Relaxed structures from a DFT study of these cases:
- a single Mo adatom on Ru(0001), with a full layer of H in fcc hollows
- a 2-atom Mo cluster on Ru(0001), with a full layer of H in fcc hollows
- a 3-atom Mo cluster on Ru(0001), with a full layer of H in fcc hollows

They can include metastable forms and reference structures, such as a clean host or a free molecule. Learned potentials proposed many of the starting structures, and made any amorphous part.

A slab (H16MoRu64), relaxed in r2SCAN+rVV10 with the first 32 atoms held:
81
Lattice="10.788 0 0 -5.394 9.3427 0 0 0 25.9" pbc="T T F"
Ru -0.002 1.559 2
Ru 2.695 1.559 2
Ru 5.392 1.559 2
Ru 8.089 1.559 2
Ru -1.35 3.894 2
Ru 1.347 3.894 2
Ru 4.044 3.894 2
Ru 6.741 3.894 2
Ru -2.699 6.23 2
Ru -0.002 6.23 2
Ru 2.695 6.23 2
Ru 5.392 6.23 2
Ru -4.047 8.566 2
Ru -1.35 8.566 2
Ru 1.347 8.566 2
Ru 4.044 8.566 2
Ru 1.347 0.78 4.126
Ru 4.044 0.78 4.126
Ru 6.741 0.78 4.126
Ru 9.438 0.78 4.126
Ru -0.002 3.116 4.126
Ru 2.695 3.116 4.126
Ru 5.392 3.116 4.126
Ru 8.089 3.116 4.126
Ru -1.35 5.452 4.126
Ru 1.347 5.452 4.126
Ru 4.044 5.452 4.126
Ru 6.741 5.452 4.126
Ru -2.699 7.787 4.126
Ru -0.002 7.787 4.126
Ru 2.695 7.787 4.126
Ru 5.392 7.787 4.126
Ru 8.086 1.547 6.2
Ru -0.002 1.565 6.23
Ru 2.701 1.562 6.224
Ru 5.396 1.572 6.243
Ru -1.349 3.901 6.217
Ru 1.347 3.895 6.236
Ru 6.745 3.895 6.228
Ru -2.697 6.222 6.238
Ru 0 6.231 6.242
Ru 2.691 6.226 6.221
Ru 5.384 6.235 6.214
Ru -4.042 8.562 6.231
Ru -1.351 8.564 6.235
Ru 1.34 8.57 6.244
Ru 4.048 8.565 6.229
Ru 4.057 3.893 6.252
Ru 1.351 0.778 8.329
Ru 4.053 0.791 8.342
Ru 6.749 0.756 8.308
Ru 9.431 0.774 8.349
Ru 0.037 3.103 8.346
Ru 2.712 3.111 8.343
Ru 1.354 5.45 8.336
Ru 4.01 5.476 8.334
Ru -2.697 7.814 8.349
Ru 0.006 7.79 8.339
Ru 2.702 7.782 8.335
Ru 5.395 7.791 8.343
Ru 8.202 3.035 8.352
Ru 6.727 5.565 8.376
Ru 5.375 3.075 8.5
Ru -1.373 5.437 8.471
H 5.383 0.009 9.371
H 10.779 0.003 9.366
H -1.289 2.281 9.435
H 1.348 2.343 9.38
H 3.953 2.297 9.421
H 0.02 4.694 9.379
H 2.705 4.662 9.382
H 5.268 4.723 9.423
H -1.323 7.008 9.378
H 1.342 7.009 9.372
H 4.049 7.026 9.39
H -4.037 7.083 9.43
H -2.683 9.339 9.376
H 2.71 9.341 9.382
Mo 7.211 4.042 10.061
H -1.9 5.133 10.105
H 5.856 2.737 10.193

A slab (H16MoRu64), relaxed in r2SCAN+rVV10 with the first 32 atoms held:
81
Lattice="10.788 0 0 -5.394 9.3427 0 0 0 25.9" pbc="T T F"
Ru -0.002 1.559 2
Ru 2.695 1.559 2
Ru 5.392 1.559 2
Ru 8.089 1.559 2
Ru -1.35 3.894 2
Ru 1.347 3.894 2
Ru 4.044 3.894 2
Ru 6.741 3.894 2
Ru -2.699 6.23 2
Ru -0.002 6.23 2
Ru 2.695 6.23 2
Ru 5.392 6.23 2
Ru -4.047 8.566 2
Ru -1.35 8.566 2
Ru 1.347 8.566 2
Ru 4.044 8.566 2
Ru 1.347 0.78 4.126
Ru 4.044 0.78 4.126
Ru 6.741 0.78 4.126
Ru 9.438 0.78 4.126
Ru -0.002 3.116 4.126
Ru 2.695 3.116 4.126
Ru 5.392 3.116 4.126
Ru 8.089 3.116 4.126
Ru -1.35 5.452 4.126
Ru 1.347 5.452 4.126
Ru 4.044 5.452 4.126
Ru 6.741 5.452 4.126
Ru -2.699 7.787 4.126
Ru -0.002 7.787 4.126
Ru 2.695 7.787 4.126
Ru 5.392 7.787 4.126
Ru 0.001 1.563 6.229
Ru 2.689 1.564 6.239
Ru 5.391 1.56 6.235
Ru 8.103 1.556 6.243
Ru -1.362 3.899 6.2
Ru 1.354 3.893 6.22
Ru 4.046 3.896 6.242
Ru 6.741 3.888 6.244
Ru -2.697 6.235 6.228
Ru 0.003 6.227 6.229
Ru 2.697 6.231 6.237
Ru 5.387 6.228 6.222
Ru -4.046 8.555 6.211
Ru -1.352 8.573 6.231
Ru 1.353 8.57 6.225
Ru 4.049 8.578 6.251
Ru 4.069 0.769 8.35
Ru 6.755 0.783 8.341
Ru 5.399 3.12 8.339
Ru 8.073 3.136 8.307
Ru -1.357 5.448 8.348
Ru 1.356 5.492 8.346
Ru 4.047 5.459 8.336
Ru 6.741 5.461 8.336
Ru 5.398 7.748 8.333
Ru -2.695 7.788 8.344
Ru 0 7.793 8.329
Ru 2.699 7.804 8.343
Ru 1.438 0.712 8.376
Ru -0.015 3.254 8.35
Ru 9.395 0.788 8.503
Ru 2.674 3.107 8.472
H 5.398 0.017 9.377
H 6.743 2.327 9.369
H 4.06 2.361 9.379
H -2.695 4.688 9.382
H 2.725 4.686 9.38
H 5.39 4.67 9.371
H -0.021 4.752 9.436
H -4.032 7.007 9.391
H -1.353 7.004 9.365
H 1.352 7.01 9.381
H 4.043 7.021 9.379
H 5.343 9.208 9.43
H -2.628 9.312 9.43
H 2.621 9.29 9.419
Mo 0.384 1.89 10.06
H 2.146 2.81 10.115
H 9.341 1.397 10.175

A slab (H16MoRu64), relaxed in RPBE with the first 32 atoms held:
81
Lattice="10.788 0 0 -5.394 9.3427 0 0 0 25.9" pbc="T T F"
Ru -0.002 1.559 2
Ru 2.695 1.559 2
Ru 5.392 1.559 2
Ru 8.089 1.559 2
Ru -1.35 3.894 2
Ru 1.347 3.894 2
Ru 4.044 3.894 2
Ru 6.741 3.894 2
Ru -2.699 6.23 2
Ru -0.002 6.23 2
Ru 2.695 6.23 2
Ru 5.392 6.23 2
Ru -4.047 8.566 2
Ru -1.35 8.566 2
Ru 1.347 8.566 2
Ru 4.044 8.566 2
Ru 1.347 0.78 4.126
Ru 4.044 0.78 4.126
Ru 6.741 0.78 4.126
Ru 9.438 0.78 4.126
Ru -0.002 3.116 4.126
Ru 2.695 3.116 4.126
Ru 5.392 3.116 4.126
Ru 8.089 3.116 4.126
Ru -1.35 5.452 4.126
Ru 1.347 5.452 4.126
Ru 4.044 5.452 4.126
Ru 6.741 5.452 4.126
Ru -2.699 7.787 4.126
Ru -0.002 7.787 4.126
Ru 2.695 7.787 4.126
Ru 5.392 7.787 4.126
Ru -1.358 3.897 6.247
Ru 0 1.562 6.269
Ru 2.687 1.564 6.289
Ru 5.391 1.56 6.283
Ru 8.103 1.555 6.293
Ru 1.352 3.891 6.268
Ru 4.044 3.894 6.293
Ru 6.742 3.887 6.294
Ru -2.697 6.234 6.275
Ru 0.004 6.226 6.277
Ru 2.696 6.23 6.284
Ru 5.388 6.23 6.27
Ru -4.046 8.559 6.258
Ru -1.352 8.573 6.28
Ru 1.353 8.57 6.271
Ru 4.049 8.58 6.302
Ru 4.067 0.773 8.441
Ru 6.755 0.783 8.432
Ru 5.397 3.121 8.43
Ru 8.078 3.134 8.396
Ru -1.354 5.446 8.44
Ru 1.356 5.486 8.438
Ru 4.045 5.458 8.428
Ru 6.742 5.461 8.429
Ru -2.695 7.792 8.433
Ru -0.001 7.792 8.421
Ru 2.699 7.803 8.433
Ru 5.398 7.757 8.426
Ru 1.421 0.726 8.478
Ru -0.012 3.226 8.457
Ru 9.403 0.788 8.626
Ru 2.679 3.109 8.589
H 5.396 0.015 9.485
H 6.745 2.328 9.477
H 4.07 2.356 9.505
H -2.693 4.686 9.489
H -0.021 4.745 9.539
H 2.727 4.695 9.506
H 5.391 4.671 9.481
H -4.032 7.008 9.498
H -1.356 7.003 9.475
H 1.352 7.008 9.488
H 4.043 7.021 9.487
H -2.634 9.316 9.532
H 2.614 9.286 9.537
H 5.349 9.202 9.573
Mo 0.391 1.894 10.23
H 9.348 1.381 10.323
H 2.165 2.817 10.254

A slab (H16MoRu64), relaxed in PBEsol with the first 32 atoms held:
81
Lattice="10.788 0 0 -5.394 9.3427 0 0 0 25.9" pbc="T T F"
Ru -0.002 1.559 2
Ru 2.695 1.559 2
Ru 5.392 1.559 2
Ru 8.089 1.559 2
Ru -1.35 3.894 2
Ru 1.347 3.894 2
Ru 4.044 3.894 2
Ru 6.741 3.894 2
Ru -2.699 6.23 2
Ru -0.002 6.23 2
Ru 2.695 6.23 2
Ru 5.392 6.23 2
Ru -4.047 8.566 2
Ru -1.35 8.566 2
Ru 1.347 8.566 2
Ru 4.044 8.566 2
Ru 1.347 0.78 4.126
Ru 4.044 0.78 4.126
Ru 6.741 0.78 4.126
Ru 9.438 0.78 4.126
Ru -0.002 3.116 4.126
Ru 2.695 3.116 4.126
Ru 5.392 3.116 4.126
Ru 8.089 3.116 4.126
Ru -1.35 5.452 4.126
Ru 1.347 5.452 4.126
Ru 4.044 5.452 4.126
Ru 6.741 5.452 4.126
Ru -2.699 7.787 4.126
Ru -0.002 7.787 4.126
Ru 2.695 7.787 4.126
Ru 5.392 7.787 4.126
Ru 0.002 1.563 6.223
Ru 2.689 1.562 6.231
Ru 5.391 1.559 6.227
Ru 8.102 1.558 6.237
Ru -1.363 3.897 6.196
Ru 1.353 3.893 6.213
Ru 4.046 3.896 6.234
Ru 6.742 3.887 6.236
Ru -2.697 6.234 6.22
Ru 0.003 6.228 6.222
Ru 2.697 6.231 6.228
Ru 5.387 6.229 6.215
Ru -4.047 8.555 6.206
Ru -1.351 8.572 6.224
Ru 1.352 8.569 6.218
Ru 4.05 8.576 6.241
Ru 4.068 0.769 8.337
Ru 6.754 0.783 8.328
Ru 5.396 3.119 8.327
Ru 8.072 3.136 8.302
Ru -0.017 3.257 8.335
Ru -1.358 5.451 8.333
Ru 1.355 5.49 8.334
Ru 4.044 5.458 8.325
Ru 6.741 5.46 8.322
Ru 5.399 7.75 8.323
Ru -2.694 7.787 8.329
Ru 0 7.793 8.318
Ru 2.7 7.804 8.33
Ru 1.438 0.708 8.362
Ru 2.673 3.106 8.439
Ru 9.395 0.783 8.474
H 5.398 0.014 9.364
H 6.742 2.329 9.358
H 4.052 2.356 9.369
H -2.697 4.688 9.368
H 2.718 4.68 9.371
H 5.389 4.671 9.357
H -0.017 4.759 9.421
H -4.031 7.005 9.376
H -1.353 7.005 9.353
H 1.353 7.013 9.367
H 4.041 7.018 9.366
H 5.339 9.214 9.428
H -2.623 9.31 9.417
H 2.624 9.295 9.41
Mo 0.369 1.88 10.043
H 9.315 1.407 10.127
H 2.148 2.805 10.072

A slab (H16Mo2Ru64), relaxed in r2SCAN+rVV10 with the first 32 atoms held:
82
Lattice="10.788 0 0 -5.394 9.3427 0 0 0 25.9" pbc="T T F"
Ru -0.002 1.559 2
Ru 2.695 1.559 2
Ru 5.392 1.559 2
Ru 8.089 1.559 2
Ru -1.35 3.894 2
Ru 1.347 3.894 2
Ru 4.044 3.894 2
Ru 6.741 3.894 2
Ru -2.699 6.23 2
Ru -0.002 6.23 2
Ru 2.695 6.23 2
Ru 5.392 6.23 2
Ru -4.047 8.566 2
Ru -1.35 8.566 2
Ru 1.347 8.566 2
Ru 4.044 8.566 2
Ru 1.347 0.78 4.126
Ru 4.044 0.78 4.126
Ru 6.741 0.78 4.126
Ru 9.438 0.78 4.126
Ru -0.002 3.116 4.126
Ru 2.695 3.116 4.126
Ru 5.392 3.116 4.126
Ru 8.089 3.116 4.126
Ru -1.35 5.452 4.126
Ru 1.347 5.452 4.126
Ru 4.044 5.452 4.126
Ru 6.741 5.452 4.126
Ru -2.699 7.787 4.126
Ru -0.002 7.787 4.126
Ru 2.695 7.787 4.126
Ru 5.392 7.787 4.126
Ru 2.694 1.55 6.211
Ru 0 1.557 6.237
Ru 8.087 1.562 6.23
Ru -1.347 3.898 6.234
Ru 4.046 3.873 6.197
Ru 6.729 3.896 6.243
Ru 0.009 6.226 6.249
Ru 2.688 6.233 6.219
Ru 5.414 6.241 6.214
Ru -4.056 8.569 6.239
Ru -1.348 8.564 6.222
Ru 1.335 8.573 6.204
Ru 4.049 8.573 6.242
Ru 5.388 1.575 6.257
Ru 1.357 3.908 6.253
Ru -2.707 6.229 6.256
Ru 1.353 0.793 8.344
Ru 4.041 0.753 8.341
Ru 6.75 0.783 8.333
Ru 9.436 0.808 8.346
Ru 8.081 3.126 8.337
Ru -1.334 5.455 8.349
Ru 4.082 5.492 8.278
Ru 6.77 5.455 8.319
Ru -2.693 7.802 8.34
Ru -0.019 7.801 8.345
Ru 2.674 7.866 8.303
Ru -0.019 3.13 8.355
Ru 2.648 3.094 8.363
Ru 1.377 5.467 8.441
Ru 5.389 3.174 8.473
Ru 5.336 7.754 8.488
H 0.029 0.007 9.368
H 2.676 0.006 9.398
H 5.383 0.008 9.39
H 8.117 0.005 9.409
H 4.095 2.241 9.398
H -1.345 2.348 9.384
H 1.315 2.334 9.404
H 6.731 2.321 9.375
H -2.691 4.673 9.38
H 0.025 4.679 9.41
H -4.003 7.03 9.359
H -1.35 7.015 9.38
H 1.308 6.964 9.493
H 5.376 3.897 10.075
H 4.974 7.408 10.17
Mo 3.505 4.185 10.332
Mo 3.297 6.504 10.322
H 2.615 5.255 11.598

A slab (H16Mo2Ru64), relaxed in r2SCAN+rVV10 with the first 32 atoms held:
82
Lattice="10.788 0 0 -5.394 9.3427 0 0 0 25.9" pbc="T T F"
Ru -0.002 1.559 2
Ru 2.695 1.559 2
Ru 5.392 1.559 2
Ru 8.089 1.559 2
Ru -1.35 3.894 2
Ru 1.347 3.894 2
Ru 4.044 3.894 2
Ru 6.741 3.894 2
Ru -2.699 6.23 2
Ru -0.002 6.23 2
Ru 2.695 6.23 2
Ru 5.392 6.23 2
Ru -4.047 8.566 2
Ru -1.35 8.566 2
Ru 1.347 8.566 2
Ru 4.044 8.566 2
Ru 1.347 0.78 4.126
Ru 4.044 0.78 4.126
Ru 6.741 0.78 4.126
Ru 9.438 0.78 4.126
Ru -0.002 3.116 4.126
Ru 2.695 3.116 4.126
Ru 5.392 3.116 4.126
Ru 8.089 3.116 4.126
Ru -1.35 5.452 4.126
Ru 1.347 5.452 4.126
Ru 4.044 5.452 4.126
Ru 6.741 5.452 4.126
Ru -2.699 7.787 4.126
Ru -0.002 7.787 4.126
Ru 2.695 7.787 4.126
Ru 5.392 7.787 4.126
Ru 0.002 1.548 6.243
Ru 5.393 1.562 6.224
Ru -1.355 3.895 6.233
Ru 1.344 3.891 6.23
Ru 4.043 3.881 6.204
Ru 6.739 3.905 6.247
Ru -0.001 6.232 6.237
Ru 2.686 6.231 6.243
Ru 5.393 6.222 6.219
Ru -4.03 8.579 6.198
Ru -1.342 8.569 6.211
Ru 1.348 8.556 6.239
Ru 4.024 8.579 6.214
Ru 2.683 1.546 6.257
Ru 8.094 1.551 6.255
Ru -2.716 6.233 6.253
Ru 4.068 0.791 8.342
Ru 6.725 0.777 8.34
Ru 9.419 0.803 8.319
Ru -0.007 3.103 8.336
Ru 2.689 3.123 8.332
Ru 5.389 3.095 8.341
Ru 8.077 3.128 8.349
Ru 1.323 5.435 8.346
Ru 3.984 5.392 8.3
Ru -0.016 7.787 8.344
Ru 5.338 7.8 8.28
Ru -1.355 5.429 8.354
Ru 6.711 5.467 8.44
Ru -2.657 7.757 8.365
Ru 1.297 0.749 8.474
Ru 2.752 7.754 8.49
H 8.049 0.028 9.36
H 2.752 0.106 9.401
H -1.354 2.344 9.379
H 1.366 2.339 9.375
H 4.042 2.326 9.388
H 6.737 2.335 9.378
H -0.014 4.671 9.384
H 2.678 4.694 9.409
H 8.069 4.691 9.409
H -1.329 6.98 9.403
H 1.326 7.032 9.368
H 0.003 9.327 9.399
H 5.451 4.692 9.513
H 0.673 0.383 10.074
H 3.229 7.605 10.169
Mo 4.859 6.61 10.322
Mo -4.027 7.957 10.333
H 6.284 6.642 11.599

A slab (H16Mo2Ru64), relaxed in RPBE with the first 32 atoms held:
82
Lattice="10.788 0 0 -5.394 9.3427 0 0 0 25.9" pbc="T T F"
Ru -0.002 1.559 2
Ru 2.695 1.559 2
Ru 5.392 1.559 2
Ru 8.089 1.559 2
Ru -1.35 3.894 2
Ru 1.347 3.894 2
Ru 4.044 3.894 2
Ru 6.741 3.894 2
Ru -2.699 6.23 2
Ru -0.002 6.23 2
Ru 2.695 6.23 2
Ru 5.392 6.23 2
Ru -4.047 8.566 2
Ru -1.35 8.566 2
Ru 1.347 8.566 2
Ru 4.044 8.566 2
Ru 1.347 0.78 4.126
Ru 4.044 0.78 4.126
Ru 6.741 0.78 4.126
Ru 9.438 0.78 4.126
Ru -0.002 3.116 4.126
Ru 2.695 3.116 4.126
Ru 5.392 3.116 4.126
Ru 8.089 3.116 4.126
Ru -1.35 5.452 4.126
Ru 1.347 5.452 4.126
Ru 4.044 5.452 4.126
Ru 6.741 5.452 4.126
Ru -2.699 7.787 4.126
Ru -0.002 7.787 4.126
Ru 2.695 7.787 4.126
Ru 5.392 7.787 4.126
Ru 4.043 3.883 6.248
Ru -4.032 8.577 6.243
Ru 0.004 1.548 6.294
Ru 2.683 1.546 6.303
Ru 5.392 1.562 6.273
Ru 8.094 1.551 6.304
Ru -1.354 3.895 6.28
Ru 1.345 3.892 6.278
Ru 6.739 3.906 6.295
Ru -2.714 6.232 6.303
Ru 0 6.232 6.285
Ru 2.688 6.232 6.291
Ru 5.394 6.224 6.269
Ru -1.343 8.569 6.257
Ru 1.35 8.557 6.284
Ru 4.028 8.575 6.264
Ru 4.061 0.791 8.433
Ru 6.73 0.776 8.433
Ru 9.419 0.799 8.406
Ru -0.006 3.105 8.429
Ru 2.687 3.119 8.422
Ru 5.39 3.101 8.437
Ru 8.077 3.125 8.439
Ru -1.352 5.433 8.447
Ru 1.324 5.44 8.438
Ru 3.998 5.408 8.393
Ru -0.013 7.784 8.431
Ru 5.344 7.792 8.377
Ru 6.713 5.468 8.548
Ru -2.67 7.766 8.455
Ru 1.305 0.748 8.592
Ru 2.745 7.76 8.625
H 8.046 0.04 9.492
H 2.755 0.09 9.536
H -1.351 2.344 9.484
H 1.364 2.345 9.499
H 4.045 2.328 9.496
H 6.734 2.334 9.489
H -0.012 4.673 9.495
H 2.683 4.695 9.504
H 8.074 4.691 9.524
H -1.337 6.984 9.508
H 1.318 7.032 9.503
H 0.002 9.33 9.499
H 5.439 4.687 9.628
H 0.675 0.384 10.21
H 3.199 7.639 10.329
Mo 4.829 6.624 10.483
Mo -4.039 7.96 10.491
H 6.265 6.65 11.773

A slab (H16Mo2Ru64), relaxed in PBEsol with the first 32 atoms held:
82
Lattice="10.788 0 0 -5.394 9.3427 0 0 0 25.9" pbc="T T F"
Ru -0.002 1.559 2
Ru 2.695 1.559 2
Ru 5.392 1.559 2
Ru 8.089 1.559 2
Ru -1.35 3.894 2
Ru 1.347 3.894 2
Ru 4.044 3.894 2
Ru 6.741 3.894 2
Ru -2.699 6.23 2
Ru -0.002 6.23 2
Ru 2.695 6.23 2
Ru 5.392 6.23 2
Ru -4.047 8.566 2
Ru -1.35 8.566 2
Ru 1.347 8.566 2
Ru 4.044 8.566 2
Ru 1.347 0.78 4.126
Ru 4.044 0.78 4.126
Ru 6.741 0.78 4.126
Ru 9.438 0.78 4.126
Ru -0.002 3.116 4.126
Ru 2.695 3.116 4.126
Ru 5.392 3.116 4.126
Ru 8.089 3.116 4.126
Ru -1.35 5.452 4.126
Ru 1.347 5.452 4.126
Ru 4.044 5.452 4.126
Ru 6.741 5.452 4.126
Ru -2.699 7.787 4.126
Ru -0.002 7.787 4.126
Ru 2.695 7.787 4.126
Ru 5.392 7.787 4.126
Ru 0.001 1.549 6.235
Ru 2.686 1.547 6.245
Ru 5.393 1.562 6.218
Ru 8.095 1.552 6.244
Ru -1.354 3.895 6.225
Ru 1.345 3.89 6.222
Ru 4.043 3.881 6.199
Ru 6.738 3.906 6.241
Ru -2.715 6.234 6.246
Ru -0.001 6.232 6.228
Ru 2.688 6.23 6.235
Ru 5.393 6.222 6.213
Ru -4.029 8.578 6.192
Ru -1.342 8.568 6.206
Ru 1.349 8.556 6.231
Ru 4.024 8.58 6.207
Ru 4.066 0.789 8.329
Ru 6.731 0.777 8.327
Ru 9.417 0.805 8.311
Ru -0.005 3.103 8.322
Ru 2.688 3.121 8.32
Ru 5.389 3.097 8.33
Ru 8.077 3.129 8.334
Ru -1.352 5.43 8.341
Ru 1.323 5.437 8.333
Ru 3.988 5.388 8.295
Ru -0.013 7.784 8.331
Ru 5.339 7.805 8.265
Ru 1.304 0.75 8.447
Ru 6.713 5.468 8.419
Ru -2.654 7.759 8.357
Ru 2.751 7.756 8.459
H 8.055 0.027 9.355
H 2.745 0.11 9.402
H -1.353 2.345 9.365
H 1.363 2.337 9.365
H 4.043 2.326 9.374
H 6.735 2.334 9.365
H -0.013 4.668 9.37
H 2.672 4.687 9.392
H 8.077 4.688 9.393
H -1.321 6.977 9.393
H 1.333 7.03 9.359
H 0.007 9.328 9.377
H 5.431 4.686 9.489
H 0.619 0.383 10.014
H 3.224 7.625 10.141
Mo 4.856 6.623 10.297
Mo -4.028 7.971 10.31
H 6.278 6.645 11.56

A slab (H16Mo3Ru64), relaxed in r2SCAN+rVV10 with the first 32 atoms held:
83
Lattice="10.788 0 0 -5.394 9.3427 0 0 0 25.9" pbc="T T F"
Ru -0.002 1.559 2
Ru 2.695 1.559 2
Ru 5.392 1.559 2
Ru 8.089 1.559 2
Ru -1.35 3.894 2
Ru 1.347 3.894 2
Ru 4.044 3.894 2
Ru 6.741 3.894 2
Ru -2.699 6.23 2
Ru -0.002 6.23 2
Ru 2.695 6.23 2
Ru 5.392 6.23 2
Ru -4.047 8.566 2
Ru -1.35 8.566 2
Ru 1.347 8.566 2
Ru 4.044 8.566 2
Ru 1.347 0.78 4.126
Ru 4.044 0.78 4.126
Ru 6.741 0.78 4.126
Ru 9.438 0.78 4.126
Ru -0.002 3.116 4.126
Ru 2.695 3.116 4.126
Ru 5.392 3.116 4.126
Ru 8.089 3.116 4.126
Ru -1.35 5.452 4.126
Ru 1.347 5.452 4.126
Ru 4.044 5.452 4.126
Ru 6.741 5.452 4.126
Ru -2.699 7.787 4.126
Ru -0.002 7.787 4.126
Ru 2.695 7.787 4.126
Ru 5.392 7.787 4.126
Ru -0.012 1.552 6.249
Ru 2.695 1.559 6.246
Ru 5.379 1.567 6.204
Ru 8.097 1.553 6.246
Ru -1.35 3.892 6.237
Ru 1.346 3.879 6.204
Ru 4.042 3.907 6.249
Ru 6.738 3.896 6.237
Ru -2.697 6.232 6.237
Ru -0.001 6.24 6.246
Ru 2.698 6.215 6.206
Ru 5.384 6.226 6.246
Ru -4.034 8.574 6.203
Ru -1.339 8.561 6.249
Ru 1.331 8.571 6.207
Ru 4.056 8.576 6.207
Ru 1.358 0.791 8.348
Ru 4.03 0.785 8.348
Ru 6.749 0.805 8.313
Ru 0.002 3.116 8.34
Ru 2.699 3.101 8.347
Ru 5.391 3.112 8.34
Ru 1.322 5.446 8.313
Ru -2.701 7.789 8.34
Ru 5.41 7.768 8.312
Ru 9.408 0.743 8.426
Ru 8.097 3.124 8.352
Ru 6.744 5.441 8.352
Ru -1.361 5.455 8.352
Ru 4.026 5.496 8.426
Ru 0.046 7.781 8.426
Ru 2.696 7.787 8.355
H 2.701 0.002 9.393
H 1.344 2.331 9.393
H 4.041 2.343 9.394
H 6.756 2.291 9.389
H 9.446 2.308 9.384
H -2.698 4.672 9.394
H 0.031 4.71 9.388
H 2.71 4.732 9.448
H 5.363 4.68 9.383
H -1.33 7.032 9.383
H 6.692 7.02 9.389
H 0.036 9.303 9.447
H 5.336 9.329 9.447
Mo 2.042 6.556 10.492
Mo 4.091 7.837 10.491
Mo 1.955 8.97 10.491
H 3.573 6.453 11.64
H 1.108 7.696 11.644
H 3.412 9.212 11.641

A slab (H16Mo3Ru64), relaxed in RPBE with the first 32 atoms held:
83
Lattice="10.788 0 0 -5.394 9.3427 0 0 0 25.9" pbc="T T F"
Ru -0.002 1.559 2
Ru 2.695 1.559 2
Ru 5.392 1.559 2
Ru 8.089 1.559 2
Ru -1.35 3.894 2
Ru 1.347 3.894 2
Ru 4.044 3.894 2
Ru 6.741 3.894 2
Ru -2.699 6.23 2
Ru -0.002 6.23 2
Ru 2.695 6.23 2
Ru 5.392 6.23 2
Ru -4.047 8.566 2
Ru -1.35 8.566 2
Ru 1.347 8.566 2
Ru 4.044 8.566 2
Ru 1.347 0.78 4.126
Ru 4.044 0.78 4.126
Ru 6.741 0.78 4.126
Ru 9.438 0.78 4.126
Ru -0.002 3.116 4.126
Ru 2.695 3.116 4.126
Ru 5.392 3.116 4.126
Ru 8.089 3.116 4.126
Ru -1.35 5.452 4.126
Ru 1.347 5.452 4.126
Ru 4.044 5.452 4.126
Ru 6.741 5.452 4.126
Ru -2.699 7.787 4.126
Ru -0.002 7.787 4.126
Ru 2.695 7.787 4.126
Ru 5.392 7.787 4.126
Ru 5.381 1.566 6.248
Ru 1.346 3.881 6.248
Ru -4.035 8.572 6.248
Ru -0.011 1.552 6.295
Ru 2.695 1.559 6.295
Ru 8.096 1.552 6.296
Ru -1.35 3.892 6.284
Ru 4.042 3.906 6.295
Ru 6.739 3.896 6.284
Ru -2.696 6.231 6.284
Ru 0.001 6.239 6.297
Ru 2.698 6.218 6.257
Ru 5.383 6.228 6.297
Ru -1.339 8.561 6.295
Ru 1.335 8.569 6.257
Ru 4.053 8.574 6.257
Ru 1.355 0.788 8.439
Ru 4.033 0.783 8.439
Ru 6.747 0.801 8.404
Ru 0 3.115 8.429
Ru 2.698 3.105 8.438
Ru 5.391 3.114 8.429
Ru 8.097 3.122 8.444
Ru 1.326 5.446 8.405
Ru 6.743 5.442 8.444
Ru -1.359 5.455 8.444
Ru -2.699 7.788 8.429
Ru 5.407 7.772 8.405
Ru 9.412 0.748 8.531
Ru 4.029 5.49 8.531
Ru 0.039 7.78 8.531
Ru 2.695 7.787 8.474
H 2.702 0.002 9.499
H 1.344 2.331 9.499
H 4.04 2.343 9.499
H 6.755 2.289 9.496
H 9.446 2.315 9.503
H -2.699 4.673 9.502
H 0.033 4.71 9.495
H 5.369 4.677 9.503
H -1.336 7.027 9.503
H 6.692 7.021 9.496
H 2.706 4.729 9.57
H 0.039 9.307 9.569
H 5.339 9.327 9.569
Mo 2.03 6.55 10.638
Mo 4.1 7.831 10.637
Mo 1.955 8.983 10.637
H 3.569 6.438 11.79
H 1.101 7.706 11.799
H 3.425 9.217 11.792

A slab (H16Mo3Ru64), relaxed in PBEsol with the first 32 atoms held:
83
Lattice="10.788 0 0 -5.394 9.3427 0 0 0 25.9" pbc="T T F"
Ru -0.002 1.559 2
Ru 2.695 1.559 2
Ru 5.392 1.559 2
Ru 8.089 1.559 2
Ru -1.35 3.894 2
Ru 1.347 3.894 2
Ru 4.044 3.894 2
Ru 6.741 3.894 2
Ru -2.699 6.23 2
Ru -0.002 6.23 2
Ru 2.695 6.23 2
Ru 5.392 6.23 2
Ru -4.047 8.566 2
Ru -1.35 8.566 2
Ru 1.347 8.566 2
Ru 4.044 8.566 2
Ru 1.347 0.78 4.126
Ru 4.044 0.78 4.126
Ru 6.741 0.78 4.126
Ru 9.438 0.78 4.126
Ru -0.002 3.116 4.126
Ru 2.695 3.116 4.126
Ru 5.392 3.116 4.126
Ru 8.089 3.116 4.126
Ru -1.35 5.452 4.126
Ru 1.347 5.452 4.126
Ru 4.044 5.452 4.126
Ru 6.741 5.452 4.126
Ru -2.699 7.787 4.126
Ru -0.002 7.787 4.126
Ru 2.695 7.787 4.126
Ru 5.392 7.787 4.126
Ru -0.012 1.551 6.241
Ru 2.695 1.559 6.236
Ru 5.379 1.567 6.198
Ru 8.098 1.553 6.238
Ru -1.35 3.892 6.229
Ru 1.347 3.879 6.198
Ru 4.042 3.907 6.241
Ru 6.738 3.895 6.229
Ru -2.697 6.232 6.229
Ru -0.001 6.241 6.238
Ru 2.698 6.215 6.201
Ru 5.383 6.226 6.238
Ru -4.034 8.573 6.198
Ru -1.339 8.561 6.241
Ru 1.332 8.571 6.201
Ru 4.056 8.576 6.201
Ru 1.357 0.789 8.335
Ru 4.031 0.785 8.335
Ru 6.746 0.808 8.298
Ru 0 3.115 8.328
Ru 2.698 3.102 8.335
Ru 5.391 3.115 8.328
Ru 8.097 3.123 8.339
Ru 1.321 5.442 8.298
Ru 6.744 5.441 8.339
Ru -1.36 5.455 8.339
Ru -2.699 7.788 8.328
Ru 2.695 7.787 8.336
Ru 5.414 7.769 8.298
Ru 9.407 0.741 8.415
Ru 4.025 5.498 8.415
Ru 0.048 7.781 8.416
H 2.702 0.002 9.377
H 1.344 2.331 9.377
H 4.04 2.343 9.377
H 6.756 2.298 9.375
H 9.445 2.309 9.373
H -2.699 4.673 9.378
H 0.026 4.706 9.374
H 2.704 4.72 9.434
H 5.364 4.681 9.372
H -1.329 7.029 9.373
H 6.699 7.016 9.375
H 0.033 9.314 9.434
H 5.348 9.329 9.434
Mo 2.045 6.553 10.465
Mo 4.09 7.841 10.465
Mo 1.952 8.969 10.465
H 3.565 6.454 11.602
H 1.105 7.701 11.601
H 3.415 9.207 11.602
